Relaxed structures: AuSn with Co on 5 of 10 Au sites

The cell and atoms relaxed within their starting symmetry. The learned potential PET-MAD chose the sites of any additives.

The crystal (AuCoSn2), relaxed in r2SCAN:
{"group": "P-3m1", "cell": {"a": 4.089, "c": 5.322}, "sites": [["Au", "1a", 0, 0, 0], ["Co", "1b", 0, 0, 0.5], ["Sn", "2d", "1/3", "2/3", 0.2951]]}
